Relaxed structures from a DFT study of atomic F adsorbed on bare Ag(111)

They can include metastable forms and reference structures, such as a clean host or a free molecule. Learned potentials proposed many of the starting structures, and made any amorphous part.

A slab (Ag64F), relaxed in r2SCAN+rVV10 with the first 32 atoms held:
65
Lattice="11.5303 0 0 -5.7651 9.9855 0 0 0 24" pbc="T T F"
Ag 0 1.664 5
Ag 2.883 1.664 5
Ag 5.765 1.664 5
Ag 8.648 1.664 5
Ag -1.441 4.161 5
Ag 1.441 4.161 5
Ag 4.324 4.161 5
Ag 7.206 4.161 5
Ag -2.883 6.657 5
Ag 0 6.657 5
Ag 2.883 6.657 5
Ag 5.765 6.657 5
Ag -4.324 9.153 5
Ag -1.441 9.153 5
Ag 1.441 9.153 5
Ag 4.324 9.153 5
Ag 1.441 0.832 7.354
Ag 4.324 0.832 7.354
Ag 7.206 0.832 7.354
Ag 10.089 0.832 7.354
Ag 0 3.329 7.354
Ag 2.883 3.329 7.354
Ag 5.765 3.329 7.354
Ag 8.648 3.329 7.354
Ag -1.441 5.825 7.354
Ag 1.441 5.825 7.354
Ag 4.324 5.825 7.354
Ag 7.206 5.825 7.354
Ag -2.883 8.321 7.354
Ag 0 8.321 7.354
Ag 2.883 8.321 7.354
Ag 5.765 8.321 7.354
Ag 2.866 0.009 9.678
Ag 5.759 0.001 9.7
Ag 8.624 0.001 9.702
Ag 11.515 0.009 9.678
Ag 1.425 2.503 9.678
Ag 4.306 2.503 9.678
Ag 7.191 2.508 9.685
Ag 10.075 2.503 9.681
Ag -0.013 5.011 9.702
Ag 2.864 5.01 9.7
Ag 5.752 5 9.685
Ag 8.629 4.998 9.686
Ag -1.446 7.492 9.7
Ag 1.425 7.498 9.719
Ag 4.298 7.495 9.7
Ag 7.19 7.5 9.678
Ag -0.014 1.67 12.027
Ag 2.865 1.671 12.026
Ag 5.739 1.688 12.023
Ag 8.637 1.691 12.022
Ag 1.424 4.139 12.012
Ag -1.47 4.154 12.022
Ag 4.318 4.154 12.023
Ag 7.189 4.169 12.033
Ag 2.925 6.631 12.043
Ag -2.917 6.665 12.023
Ag 5.766 6.662 12.023
Ag -4.34 9.162 12.026
Ag -1.482 9.175 12.009
Ag 4.333 9.177 12.011
Ag -0.076 6.622 12.051
Ag 1.432 9.234 12.05
F 1.417 7.501 13.569

A slab (Ag64F), relaxed in rev-vdW-DF2 with the first 32 atoms held:
65
Lattice="11.6167 0 0 -5.8084 10.0604 0 0 0 24.18" pbc="T T F"
Ag 0 1.676 5.037
Ag 2.905 1.676 5.037
Ag 5.808 1.676 5.037
Ag 8.713 1.676 5.037
Ag -1.452 4.192 5.037
Ag 1.452 4.192 5.037
Ag 4.356 4.192 5.037
Ag 7.26 4.192 5.037
Ag -2.905 6.707 5.037
Ag 0 6.707 5.037
Ag 2.905 6.707 5.037
Ag 5.808 6.707 5.037
Ag -4.356 9.222 5.037
Ag -1.452 9.222 5.037
Ag 1.452 9.222 5.037
Ag 4.356 9.222 5.037
Ag 1.452 0.838 7.409
Ag 4.356 0.838 7.409
Ag 7.26 0.838 7.409
Ag 10.165 0.838 7.409
Ag 0 3.354 7.409
Ag 2.905 3.354 7.409
Ag 5.808 3.354 7.409
Ag 8.713 3.354 7.409
Ag -1.452 5.869 7.409
Ag 1.452 5.869 7.409
Ag 4.356 5.869 7.409
Ag 7.26 5.869 7.409
Ag -2.905 8.383 7.409
Ag 0 8.383 7.409
Ag 2.905 8.383 7.409
Ag 5.808 8.383 7.409
Ag 2.889 5.043 9.748
Ag 1.44 7.553 9.75
Ag 4.338 7.552 9.748
Ag 2.887 0.01 9.76
Ag 5.793 0.006 9.759
Ag 8.696 0.023 9.776
Ag 11.6 0.006 9.754
Ag 1.439 2.527 9.754
Ag 4.34 2.526 9.755
Ag 7.252 2.527 9.782
Ag 10.141 2.529 9.783
Ag -0.028 5.033 9.776
Ag 5.804 5.033 9.773
Ag 8.698 5.031 9.782
Ag -1.465 7.555 9.759
Ag 7.243 7.553 9.755
Ag 8.69 1.595 12.135
Ag 0.01 1.671 12.094
Ag 2.887 1.685 12.126
Ag 5.767 1.672 12.099
Ag 1.457 4.2 12.117
Ag 4.317 4.203 12.118
Ag 7.166 4.246 12.134
Ag -1.393 4.252 12.135
Ag -2.92 6.745 12.099
Ag -0.004 6.736 12.117
Ag 2.887 6.717 12.118
Ag 5.779 6.735 12.118
Ag -4.372 9.232 12.126
Ag -1.475 9.235 12.127
Ag 1.425 9.212 12.117
Ag 4.352 9.214 12.117
F 8.71 3.355 13.642

A slab (Ag64F), relaxed in vdW-DF2 with the first 32 atoms held:
65
Lattice="12.2405 0 0 -6.1203 10.6006 0 0 0 25.4784" pbc="T T F"
Ag 0 1.767 5.308
Ag 3.061 1.767 5.308
Ag 6.12 1.767 5.308
Ag 9.181 1.767 5.308
Ag -1.53 4.417 5.308
Ag 1.53 4.417 5.308
Ag 4.59 4.417 5.308
Ag 7.65 4.417 5.308
Ag -3.061 7.067 5.308
Ag 0 7.067 5.308
Ag 3.061 7.067 5.308
Ag 6.12 7.067 5.308
Ag -4.59 9.717 5.308
Ag -1.53 9.717 5.308
Ag 1.53 9.717 5.308
Ag 4.59 9.717 5.308
Ag 1.53 0.883 7.807
Ag 4.59 0.883 7.807
Ag 7.65 0.883 7.807
Ag 10.71 0.883 7.807
Ag 0 3.534 7.807
Ag 3.061 3.534 7.807
Ag 6.12 3.534 7.807
Ag 9.181 3.534 7.807
Ag -1.53 6.184 7.807
Ag 1.53 6.184 7.807
Ag 4.59 6.184 7.807
Ag 7.65 6.184 7.807
Ag -3.061 8.834 7.807
Ag 0 8.834 7.807
Ag 3.061 8.834 7.807
Ag 6.12 8.834 7.807
Ag 3.054 0.004 10.284
Ag 6.116 -0.001 10.282
Ag 9.177 0.017 10.296
Ag 1.529 2.656 10.273
Ag 4.585 2.654 10.275
Ag 7.66 2.659 10.331
Ag 10.691 2.662 10.334
Ag -0.017 5.295 10.296
Ag 3.057 5.309 10.264
Ag 6.127 5.296 10.29
Ag 9.178 5.287 10.331
Ag 4.581 7.95 10.264
Ag -1.532 7.955 10.282
Ag 1.53 7.951 10.268
Ag 7.644 7.953 10.276
Ag 6.115 10.598 10.273
Ag 0.046 1.74 12.748
Ag 9.169 1.561 12.81
Ag 6.075 1.748 12.756
Ag 3.058 1.763 12.798
Ag 1.575 4.412 12.787
Ag 4.542 4.42 12.787
Ag -1.357 4.53 12.81
Ag 7.476 4.518 12.802
Ag -3.066 7.116 12.756
Ag 0.023 7.11 12.782
Ag 3.06 7.067 12.784
Ag 6.093 7.108 12.788
Ag -4.588 9.721 12.798
Ag -1.544 9.725 12.791
Ag 1.504 9.676 12.782
Ag 4.617 9.681 12.787
F 9.191 3.528 14.111

A slab (Ag64F), relaxed in RPBE with the first 32 atoms held:
65
Lattice="11.9096 0 0 -5.9548 10.314 0 0 0 24.7896" pbc="T T F"
Ag 0 1.719 5.165
Ag 2.978 1.719 5.165
Ag 5.955 1.719 5.165
Ag 8.932 1.719 5.165
Ag -1.488 4.298 5.165
Ag 1.488 4.298 5.165
Ag 4.466 4.298 5.165
Ag 7.443 4.298 5.165
Ag -2.978 6.876 5.165
Ag 0 6.876 5.165
Ag 2.978 6.876 5.165
Ag 5.955 6.876 5.165
Ag -4.466 9.454 5.165
Ag -1.488 9.454 5.165
Ag 1.488 9.454 5.165
Ag 4.466 9.454 5.165
Ag 1.488 0.859 7.596
Ag 4.466 0.859 7.596
Ag 7.443 0.859 7.596
Ag 10.421 0.859 7.596
Ag 0 3.439 7.596
Ag 2.978 3.439 7.596
Ag 5.955 3.439 7.596
Ag 8.932 3.439 7.596
Ag -1.488 6.017 7.596
Ag 1.488 6.017 7.596
Ag 4.466 6.017 7.596
Ag 7.443 6.017 7.596
Ag -2.978 8.595 7.596
Ag 0 8.595 7.596
Ag 2.978 8.595 7.596
Ag 5.955 8.595 7.596
Ag 2.959 0.011 10.001
Ag 5.938 0.006 9.999
Ag 8.914 0.029 10.021
Ag 11.891 0.006 9.993
Ag 1.474 2.592 9.992
Ag 4.448 2.591 9.994
Ag 7.434 2.592 10.027
Ag 10.395 2.594 10.027
Ag -0.035 5.158 10.021
Ag 2.961 5.172 9.985
Ag 5.952 5.159 10.016
Ag 8.916 5.159 10.027
Ag -1.503 7.747 9.999
Ag 1.475 7.743 9.989
Ag 4.445 7.743 9.986
Ag 7.424 7.745 9.994
Ag 8.906 1.629 12.438
Ag 0.019 1.708 12.383
Ag 2.959 1.729 12.422
Ag 5.901 1.709 12.39
Ag 1.494 4.308 12.409
Ag 4.423 4.311 12.41
Ag -1.424 4.365 12.438
Ag 7.34 4.357 12.435
Ag -2.995 6.927 12.39
Ag -0.004 6.908 12.41
Ag 2.958 6.887 12.412
Ag 5.921 6.907 12.41
Ag 1.459 9.442 12.41
Ag 4.46 9.445 12.409
Ag -4.484 9.466 12.422
Ag -1.514 9.469 12.424
F 8.928 3.44 13.964

The free adsorbate (F2), relaxed in r2SCAN+rVV10:
2
F2
F 0.698 0.014 0.01
F -0.698 -0.014 -0.01

The free adsorbate (F2), relaxed in rev-vdW-DF2:
2
F2
F 0.707 0.014 0.01
F -0.707 -0.014 -0.01

The free adsorbate (F2), relaxed in vdW-DF2:
2
F2
F 0.726 0.015 0.011
F -0.726 -0.015 -0.011

The free adsorbate (F2), relaxed in RPBE:
2
F2
F 0.71 0.014 0.01
F -0.71 -0.014 -0.01
